Relaxed structures from a DFT study of an ordered monolayer of the alcohol C10H5F17O (R-OH → RO* + H*, R = 1H,1H,2H,2H-perfluorodecyl, H* on a surface anion) on bare monoclinic HfO2(-111)

They can include metastable forms, forms that only their symmetry keeps from distorting, and reference structures, such as a clean host or a free molecule. Many lattices were held, and may come from another functional. Learned potentials proposed many of the starting structures, and made any amorphous part.

A slab (30 C, 51 F, 15 H, 24 Hf and 51 O atoms), relaxed in rev-vdW-DF2 with the first 24 atoms held:
171
Lattice="6.9255 11.0328 0 -5.6051 3.6776 0 0 0 42" pbc="T T F"
O -3.946 3.174 1
O 2.319 6.852 1
O -0.62 7.771 1.448
O 5.645 11.448 1.448
O -1.22 4.177 1.553
O -0.56 11.532 1.553
Hf -2.428 2.306 1.904
O 2.559 4.306 1.949
Hf -1.768 9.662 1.904
O 3.219 11.661 1.949
O -3.834 5.665 2.136
O 2.431 9.343 2.136
Hf -1.815 6.234 2.16
Hf 4.451 9.911 2.16
Hf 0.645 3.772 2.445
Hf -5.026 3.994 2.425
Hf 1.239 7.671 2.425
Hf 1.305 11.128 2.445
O 0.221 5.776 2.943
O 0.881 13.131 2.943
O -0.571 2.208 3.154
O 0.089 9.564 3.154
O -3.357 3.06 3.492
O 2.908 6.738 3.492
O -1.88 6.568 4.131
O 4.381 10.24 4.134
O 1.026 3.839 4.502
O 1.692 11.19 4.501
O -5.37 3.949 4.743
O 0.898 7.63 4.718
Hf -0.115 5.697 5.038
Hf 0.549 13.055 5.037
Hf -0.282 2.249 5.307
O -1.384 4.103 5.266
Hf 0.38 9.596 5.268
O -0.72 11.455 5.267
O -2.23 1.673 5.549
Hf -3.345 3.492 5.501
Hf 2.914 7.162 5.488
O -1.56 9.038 5.54
Hf -2.849 7.477 5.749
Hf 3.419 11.143 5.76
O -3.807 5.498 6.071
O 2.444 9.156 6.081
O 1.619 5.609 6.264
O 2.279 12.952 6.279
O -1.066 6.648 6.594
O 5.171 10.278 6.605
O -0.249 2.619 7.335
O 0.426 9.984 7.313
O -3.039 3.559 7.683
O 3.206 7.209 7.666
O -3.166 7.371 7.838
O 3.058 11 7.86
Hf -4.146 5.396 8.225
Hf 2.158 9.046 8.229
Hf -1.096 6.899 8.55
Hf 2.683 12.981 8.537
O 0.01 5.083 8.607
Hf 2.008 5.604 8.595
Hf 5.166 10.567 8.558
O -5.364 3.79 8.658
O 0.717 12.412 8.679
O 0.931 7.453 8.783
Hf -0.598 10.83 8.79
Hf -1.284 3.497 8.911
O -2.174 1.509 9.012
O -1.516 8.931 9.132
O -2.34 5.428 9.293
O 3.933 9.023 9.289
O 0.493 2.691 9.859
O 1.041 9.968 9.882
H 1.001 3.482 10.214
O 1.804 4.981 10.544
H 0.873 9.303 10.577
O 2.679 12.922 10.595
H -2.979 2.597 10.924
O -2.165 3.26 10.959
H 0.914 12.037 11.179
F 3.303 7.356 11.264
H -1.901 8.323 11.346
C 2.636 4.692 11.645
H -2.919 5.111 11.558
C 1.745 12.614 11.612
H -5.19 3.742 11.988
C -2.399 4.242 11.99
H -3.243 7.378 12.054
H 5.728 10.366 12.069
H -0.64 5.553 12.161
C 1.185 13.877 12.313
H -0.337 3.817 12.378
H 2.237 11.956 12.352
C -1.05 4.629 12.599
C 3.27 6.964 12.612
H -3.031 3.772 12.752
C 2.456 5.71 12.78
H 1.396 5.986 12.841
F 1.472 8.488 12.842
F 3.531 9.299 13.015
F -1.018 10.448 12.964
C 2.733 8.241 13.345
H 2.737 5.266 13.746
C 1.303 13.74 13.816
C -1.045 4.725 14.114
F 0.221 1.343 14.236
F -2.943 6.135 14.226
F -0.943 7.094 14.242
F 5.094 11.535 14.191
F 0.62 12.618 14.243
F 2.628 13.551 14.179
F 0.262 4.651 14.557
C 6.377 11.299 14.606
F -1.715 3.651 14.65
C -1.666 6.024 14.716
C 2.641 8.138 14.908
F 1.841 7.067 15.214
F 0.764 9.573 15.174
F 2.78 10.496 15.265
F 3.892 7.89 15.384
C 2.043 9.407 15.622
C 6.398 11.173 16.173
C -1.716 6.084 16.283
F 2.103 3.994 16.367
F -2.279 1.721 16.493
F -1.434 8.441 16.542
F 5.602 10.121 16.523
F -4.853 3.553 16.567
F -0.174 2.443 16.651
F -2.509 5.06 16.712
F -0.449 5.895 16.751
C -1.027 1.417 16.941
C -2.271 7.422 16.898
C 2.021 9.316 17.195
F 0.171 10.81 17.438
F 1.267 8.235 17.555
F 3.294 9.126 17.639
F 2.211 11.671 17.58
C 1.435 10.594 17.902
C -1.089 1.271 18.505
C -2.393 7.388 18.469
F 1.427 5.284 18.644
F -2.843 2.873 18.789
F 3.494 6.073 18.76
F -3.254 6.386 18.814
F 4.991 11.28 18.818
F -0.75 3.599 18.949
F 0.16 0.968 18.963
F -1.161 7.112 18.983
C 2.68 5.038 19.122
C -1.594 2.566 19.245
C 1.37 10.497 19.465
F 5.199 8.428 19.724
F 0.554 9.461 19.814
F 2.617 10.26 19.961
F 1.65 12.831 19.99
C 0.823 11.78 20.178
C 2.605 4.997 20.689
C -1.669 2.443 20.806
F 0.857 6.637 20.936
F 1.755 3.999 21.07
F 2.93 7.347 21.099
F 4.414 12.456 21.143
F -3.447 4.035 21.156
F -1.761 8.42 21.199
F -0.427 2.169 21.298
F -1.388 4.791 21.287
C 2.096 6.317 21.361
C -2.189 3.73 21.536
F 0.743 11.524 21.503
F 2.059 6.121 22.698
F -2.184 3.49 22.867

A slab (30 C, 51 F, 15 H, 24 Hf and 51 O atoms), relaxed in rev-vdW-DF2 with the first 24 atoms held:
171
Lattice="-11.8704 0 0 -0.6602 -7.3552 0 0 0 42" pbc="T T F"
O -4.606 -4.181 1
O -10.211 -0.504 1
O -1.94 -6.94 1.448
O -7.545 -3.262 1.448
O -8.146 -6.856 1.553
O -1.881 -3.178 1.553
O -4.367 -6.727 1.949
Hf -3.089 -5.049 1.904
O -9.972 -3.049 1.949
Hf -8.694 -1.371 1.904
O -10.76 -5.368 2.136
O -4.494 -1.69 2.136
Hf -8.74 -4.799 2.16
Hf -2.475 -1.122 2.16
Hf -6.28 -7.26 2.445
Hf -11.952 -7.039 2.425
Hf -11.885 -3.583 2.445
Hf -5.687 -3.361 2.425
O -6.705 -5.257 2.943
O -0.44 -1.579 2.943
O -1.231 -5.147 3.154
O -6.836 -1.469 3.154
O -4.018 -4.295 3.492
O -9.623 -0.617 3.492
O -8.799 -4.448 4.124
O -2.533 -0.765 4.13
O -5.886 -7.191 4.504
O -11.499 -3.495 4.502
O -12.308 -7.077 4.74
O -6.027 -3.396 4.731
Hf -7.028 -5.327 5.027
Hf -0.777 -1.651 5.031
O -8.307 -6.923 5.195
O -2.053 -3.264 5.196
Hf -0.934 -5.089 5.325
Hf -6.561 -1.42 5.295
Hf -4 -3.855 5.5
Hf -9.612 -0.147 5.47
O -2.859 -5.686 5.629
O -8.492 -1.99 5.563
Hf -9.772 -3.564 5.747
Hf -4.17 -7.242 5.754
O -10.748 -5.513 6.053
O -4.498 -1.856 6.082
O -5.298 -5.413 6.271
O -10.904 -1.74 6.282
O -8.026 -4.453 6.585
O -1.827 -0.879 6.61
O -6.516 -0.98 7.342
O -0.818 -4.51 7.351
O -9.21 -0.07 7.561
O -3.652 -3.769 7.679
O -10.107 -3.651 7.846
O -4.503 -7.323 7.859
O -12.354 -7.186 8.161
Hf -11.006 -5.647 8.249
Hf -4.78 -1.936 8.214
Hf -10.481 -1.63 8.422
Hf -4.885 -5.357 8.534
Hf -8.001 -4.11 8.527
Hf -1.75 -0.397 8.534
O -6.007 -3.536 8.56
O -6.833 -5.951 8.758
Hf -1.889 -3.802 8.914
Hf -7.583 -0.163 8.869
O -2.815 -5.791 9.064
O -8.46 -2.164 9.071
O -0.492 -2.14 9.062
O -9.191 -5.589 9.291
O -2.99 -1.933 9.267
O -12.071 -4.813 9.87
O -5.904 -1.099 9.908
O -9.865 -0.274 9.983
O -4.857 -5.169 10.626
H -5.394 -0.604 10.577
H -12.279 -5.313 10.681
H -3.514 -4.519 11.024
O -2.591 -4.03 11.04
H -6.833 -5.51 11.141
H -6.274 -3.828 11.363
C -10.011 -0.208 11.381
C -5.969 -4.894 11.459
H -2.35 -2.034 11.56
H -10.335 -6.569 11.738
H -9.495 -2.3 11.707
H -11.075 -0.329 11.67
H -8.105 -1.201 11.785
C -2.467 -3.013 12.051
C -9.17 -1.306 12.056
H -0.332 -3.325 12.343
H -3.393 -2.976 12.647
F -5.453 -0.147 12.682
F -4.004 -6.851 12.83
F -1.179 -5.669 12.917
C -5.692 -5.149 12.944
C -1.255 -3.276 12.944
C -5.272 -6.567 13.287
H -4.91 -4.477 13.327
H -6.614 -4.927 13.506
H -1.153 -2.436 13.649
C -9.287 -1.256 13.558
C -1.391 -4.565 13.733
F -8.878 -3.578 13.784
F -7.15 -2.201 13.897
F -10.615 -1.399 13.929
F -8.854 -0.038 14.044
F -2.678 -4.673 14.224
C -8.458 -2.364 14.274
F -11.048 -5.01 14.456
C -5.345 -6.821 14.836
F -4.672 -1.854 14.902
C -12.286 -4.701 14.951
F -2.719 -0.816 14.984
F -6.674 -6.833 15.17
F -1.087 -6.944 15.358
C -4.016 -0.765 15.407
F -4.756 -5.753 15.457
F -0.339 -3.489 15.577
C -8.527 -2.376 15.844
C -0.833 -5.775 16.017
F -6.638 -3.802 16.012
F -8.649 -4.734 16.132
F -9.83 -2.296 16.234
F -7.858 -1.277 16.296
C -7.905 -3.654 16.505
F -10.555 -6.648 16.555
F -1.976 -5.34 16.623
F -2.207 -2.385 17.04
C -4.012 -0.837 16.985
C -11.639 -6.061 17.134
F -4.264 -3.198 17.19
F -5.288 -0.672 17.435
F -3.9 -7.17 17.452
C -3.445 -2.178 17.573
F -11.265 -4.867 17.678
F -11.819 -0.855 17.72
C -7.837 -3.615 18.077
F -6.02 -5.152 18.242
C -12.142 -7.014 18.286
F -8.077 -5.976 18.356
F -7.035 -2.579 18.451
F -9.094 -3.4 18.561
C -7.279 -4.933 18.724
F -1.375 -6.473 18.871
F -9.315 -0.487 18.87
C -3.314 -2.204 19.142
F -1.452 -3.687 19.235
F -3.482 -4.591 19.287
C -11.085 -7.269 19.42
F -2.494 -1.19 19.542
C -2.722 -3.54 19.708
F -4.551 -2.009 19.684
F -10.747 -6.064 19.967
F -11.288 -2.048 20.065
C -7.205 -4.915 20.29
F -7.28 -7.305 20.577
F -5.294 -6.363 20.566
C -10.915 -0.841 20.582
F -6.449 -3.857 20.699
F -8.463 -4.781 20.797
C -6.585 -6.203 20.932
F -8.788 -1.8 21.189
F -0.116 -0.265 21.199
C -2.644 -3.631 21.27
F -2.074 -4.815 21.59
C -9.848 -1.132 21.691
F -3.874 -3.58 21.825
F -1.891 -2.634 21.782
F -10.075 -7.344 22.267
F -6.638 -6.071 22.276
F -10.431 -1.902 22.639

A slab (30 C, 51 F, 15 H, 24 Hf and 51 O atoms), relaxed in rev-vdW-DF2 with the first 24 atoms held:
171
Lattice="6.9255 11.0328 0 -5.6051 3.6776 0 0 0 42" pbc="T T F"
O -3.946 3.174 1
O 2.319 6.852 1
O -0.62 7.771 1.448
O 5.645 11.448 1.448
O -1.22 4.177 1.553
O -0.56 11.532 1.553
Hf -2.428 2.306 1.904
O 2.559 4.306 1.949
Hf -1.768 9.662 1.904
O 3.219 11.661 1.949
O -3.834 5.665 2.136
O 2.431 9.343 2.136
Hf -1.815 6.234 2.16
Hf 4.451 9.911 2.16
Hf 0.645 3.772 2.445
Hf -5.026 3.994 2.425
Hf 1.239 7.671 2.425
Hf 1.305 11.128 2.445
O 0.221 5.776 2.943
O 0.881 13.131 2.943
O -0.571 2.208 3.154
O 0.089 9.564 3.154
O -3.357 3.06 3.492
O 2.908 6.738 3.492
O -1.888 6.57 4.123
O 4.392 10.236 4.149
O 1.01 3.841 4.493
O 1.711 11.197 4.523
O 0.893 7.634 4.721
O -5.373 3.941 4.752
Hf -0.12 5.711 5.034
Hf 0.521 13.055 5.079
O 4.875 7.768 5.234
Hf -0.294 2.243 5.292
O -1.388 4.109 5.253
Hf 0.39 9.611 5.263
Hf -3.336 3.518 5.476
Hf 2.915 7.156 5.49
O -1.554 9.035 5.537
O -2.242 1.677 5.558
Hf -2.856 7.489 5.73
Hf 3.492 11.081 5.814
O -3.845 5.527 6.05
O 2.445 9.15 6.085
O 1.606 5.599 6.24
O 2.292 12.945 6.312
O -1.105 6.642 6.588
O 5.182 10.213 6.693
O -0.321 2.57 7.349
O 0.446 10.05 7.305
O -3.043 3.632 7.62
O 3.206 7.162 7.629
O -3.194 7.378 7.825
O 3.086 11.002 7.936
Hf -4.176 5.419 8.206
Hf 2.158 9.016 8.214
Hf 2.616 13.034 8.346
Hf -1.128 6.922 8.546
O -0.048 5.096 8.551
Hf 1.977 5.62 8.558
O 0.886 7.456 8.646
O -5.36 3.813 8.706
Hf -0.577 10.814 8.812
Hf -1.307 3.514 8.886
Hf 5.11 10.613 8.919
O 0.769 12.45 8.93
O -1.535 8.945 9.142
O -2.44 1.7 9.225
O -2.408 5.457 9.342
O 3.889 8.883 9.266
O 0.454 2.7 9.834
O 1.053 9.894 9.87
H 0.931 3.482 10.238
O 1.729 5.092 10.496
H 1.54 10.281 10.622
H -2.267 4.683 10.922
O 5.158 10.581 10.901
O -1.697 3.884 11.098
H 4.911 8.576 11.383
H -2.761 2.202 11.72
C 2.4 5.028 11.737
H 3.167 5.819 11.829
H -2.686 7.731 11.844
C 5.375 9.511 11.773
H 0.855 12.989 11.87
C -2.185 3.032 12.161
H -3.863 4.35 12.569
H 0.499 4.496 12.577
H -1.301 2.61 12.661
F 2.579 10.484 12.679
C 1.326 5.183 12.823
H 0.924 6.208 12.795
F 2.949 8.313 12.91
C -3.018 3.887 13.111
C 4.837 9.774 13.179
C 3.348 9.556 13.372
H 5.074 10.804 13.482
H -2.406 4.69 13.553
F 2.487 13.116 13.693
H 5.347 9.097 13.881
C -3.592 3.041 14.227
C 1.767 4.886 14.241
F -3.207 7.33 14.316
F 0.183 0.808 14.582
F 2.673 5.816 14.7
F 0.796 10.544 14.819
F -2.585 2.37 14.88
F -0.161 3.686 14.885
F -0.287 5.898 14.91
C 3.009 9.64 14.9
F 1.009 8.343 14.964
C 0.528 4.831 15.205
C -4.401 3.87 15.27
F 3.506 10.836 15.348
C 1.524 9.534 15.386
F 3.714 8.627 15.495
F -3.576 4.837 15.77
F 1.123 13.109 15.95
C 1.929 14.088 16.466
C 0.799 4.848 16.749
F 5.665 11.831 16.778
C 1.393 9.634 16.961
F -0.85 10.475 17.027
F 1.663 3.834 17.05
F 1.384 6.041 17.054
F 2.967 13.514 17.136
F -0.558 8.281 17.17
F -1.053 3.465 17.329
F -1.384 5.661 17.297
F 1.889 10.846 17.345
C -0.251 0.208 17.478
F 2.153 8.651 17.523
C -0.058 9.493 17.545
C -0.499 4.674 17.629
F 0.54 1.17 18.039
F 5.144 9.514 18.089
C 6.04 10.389 18.635
F -2.313 8.639 19.149
C -0.11 9.59 19.118
F 4.523 12.187 19.098
C -0.285 4.735 19.186
F 1.425 13.367 19.258
F 3.48 7.153 19.436
F -2.508 3.872 19.49
F 0.438 5.845 19.499
F 0.518 10.73 19.526
F 0.413 3.629 19.578
F 0.551 8.518 19.641
C -1.558 9.624 19.716
C 5.298 11.25 19.718
F -2.186 6.039 19.819
C -1.641 4.8 19.99
F 3.288 9.991 19.961
F -0.685 0.85 20.475
C 4.374 10.418 20.666
F 5.065 9.334 21.127
C -1.62 9.427 21.269
C -1.489 4.544 21.527
F 3.219 12.337 21.532
F -1.202 8.195 21.625
F -1.193 3.23 21.732
F 2.7 5.901 21.665
F -3.845 4.206 21.865
F -0.858 10.344 21.903
C 3.834 11.194 21.911
F -0.471 5.309 22.018
C -2.774 4.861 22.367
F -3.042 6.183 22.389
F 2.935 10.407 22.546
F 4.829 11.492 22.772
F -2.565 4.444 23.636

A slab (10 C, 17 F, 5 H, 12 Hf and 25 O atoms), relaxed in rev-vdW-DF2 with the first 12 atoms held:
69
Lattice="6.2653 3.6776 0 -5.6051 3.6776 0 0 0 42" pbc="T T F"
O -3.946 3.174 1
O 4.985 4.093 1.448
O -1.22 4.177 1.553
Hf -2.428 2.306 1.904
O 2.559 4.306 1.949
O 1.771 1.988 2.136
Hf 3.791 2.556 2.16
Hf 0.645 3.773 2.445
Hf -5.026 3.994 2.425
O 0.221 5.776 2.943
O -0.571 2.208 3.154
O -3.358 3.061 3.492
O 3.739 2.921 4.137
O 1.045 3.859 4.509
O 0.231 0.271 4.743
Hf -0.137 5.713 5.072
O -1.406 4.106 5.15
Hf -0.278 2.269 5.266
Hf -3.339 3.523 5.469
O -2.211 1.69 5.605
Hf 2.819 3.754 5.791
O 1.759 1.846 6.049
O 1.63 5.592 6.296
O 4.472 2.82 6.679
O -0.205 2.842 7.274
O -3.035 3.635 7.575
O 2.417 3.693 7.926
Hf 1.476 1.754 8.197
Hf 1.96 5.713 8.342
O 0.188 0.175 8.399
Hf -1.277 3.547 8.792
Hf 4.464 3.295 8.855
O 0.117 5.127 8.948
O -2.367 1.734 9.107
O -2.394 5.3 9.317
O 0.248 2.482 9.868
H -0.113 1.712 10.366
F -4.257 3.089 10.75
O 4.866 3.51 10.813
H -0.453 5.26 11.542
F -1.953 3.009 11.775
C -0.551 6.311 11.885
F 2.114 4.919 11.982
C 1.982 6.278 12.079
H 4.18 2.678 12.563
C -2.966 3.201 12.679
C 0.686 6.682 12.73
F -3.162 4.551 12.826
H 0.039 0.414 12.9
F -0.17 2.916 13.587
H 0.64 6.184 13.712
F 3.889 4.95 13.977
C -2.491 2.631 14.059
C -1.103 3.195 14.544
F -1.204 4.554 14.688
F -3.451 2.934 14.987
F 1.577 3.566 15.384
F -0.305 1.279 15.718
C -0.576 2.606 15.901
C 0.726 3.33 16.427
F 2.024 1.389 16.943
F -1.541 2.731 16.855
F 0.354 4.53 16.963
F 3.625 3.613 17.223
C 1.51 2.518 17.511
C 2.715 3.274 18.164
F 0.645 2.165 18.506
F 2.314 4.388 18.81
F 3.303 2.445 19.055

A slab (10 C, 17 F, 5 H, 12 Hf and 25 O atoms), relaxed in rev-vdW-DF2 with the first 12 atoms held:
69
Lattice="6.2653 3.6776 0 -5.6051 3.6776 0 0 0 42" pbc="T T F"
O -3.946 3.174 1
O 4.985 4.093 1.448
O -1.22 4.177 1.553
Hf -2.428 2.306 1.904
O 2.559 4.306 1.949
O 1.771 1.988 2.136
Hf 3.791 2.556 2.16
Hf 0.645 3.773 2.445
Hf -5.026 3.994 2.425
O 0.221 5.776 2.943
O -0.571 2.208 3.154
O -3.358 3.061 3.492
O 3.739 2.922 4.136
O 1.045 3.859 4.509
O 0.231 0.272 4.743
O -1.406 4.106 5.149
Hf -0.137 5.713 5.071
Hf -0.277 2.27 5.266
Hf -3.338 3.524 5.468
O -2.21 1.691 5.605
Hf 2.819 3.755 5.79
O 1.76 1.847 6.049
O 1.63 5.593 6.296
O 4.471 2.819 6.676
O -0.204 2.842 7.273
O -3.034 3.634 7.574
O 2.418 3.696 7.926
Hf 1.477 1.756 8.195
Hf 1.961 5.716 8.342
O 0.189 0.177 8.397
Hf -1.276 3.547 8.79
Hf 4.464 3.297 8.85
O 0.117 5.129 8.941
O -2.365 1.736 9.112
O -2.392 5.301 9.313
O 0.251 2.487 9.867
H -0.101 1.72 10.375
F -4.243 3.115 10.744
O 4.864 3.488 10.81
H -0.467 5.208 11.461
C -0.563 6.244 11.845
F -1.933 2.998 11.868
F 2.131 4.881 11.869
C 1.977 6.23 12.044
H 4.165 2.586 12.52
C -3.005 3.147 12.713
C 0.67 6.577 12.706
H 0.007 0.296 12.94
F -3.236 4.487 12.885
H 0.633 6.02 13.657
F -0.198 2.436 13.888
F 3.753 4.858 13.983
C -2.58 2.538 14.088
F -1.097 4.401 14.393
C -1.185 3.055 14.602
F -3.534 2.859 15.02
F 1.17 3.91 15.837
C -0.934 2.792 16.126
F 1.199 1.721 16.195
F -1.385 1.544 16.446
C 0.581 2.891 16.532
F -1.64 3.717 16.84
F 3.171 3.277 17.759
C 0.792 3.158 18.061
F 0.588 4.484 18.303
C 2.218 2.785 18.586
F 2.359 1.447 18.677
F -0.113 2.429 18.779
F 2.389 3.321 19.814
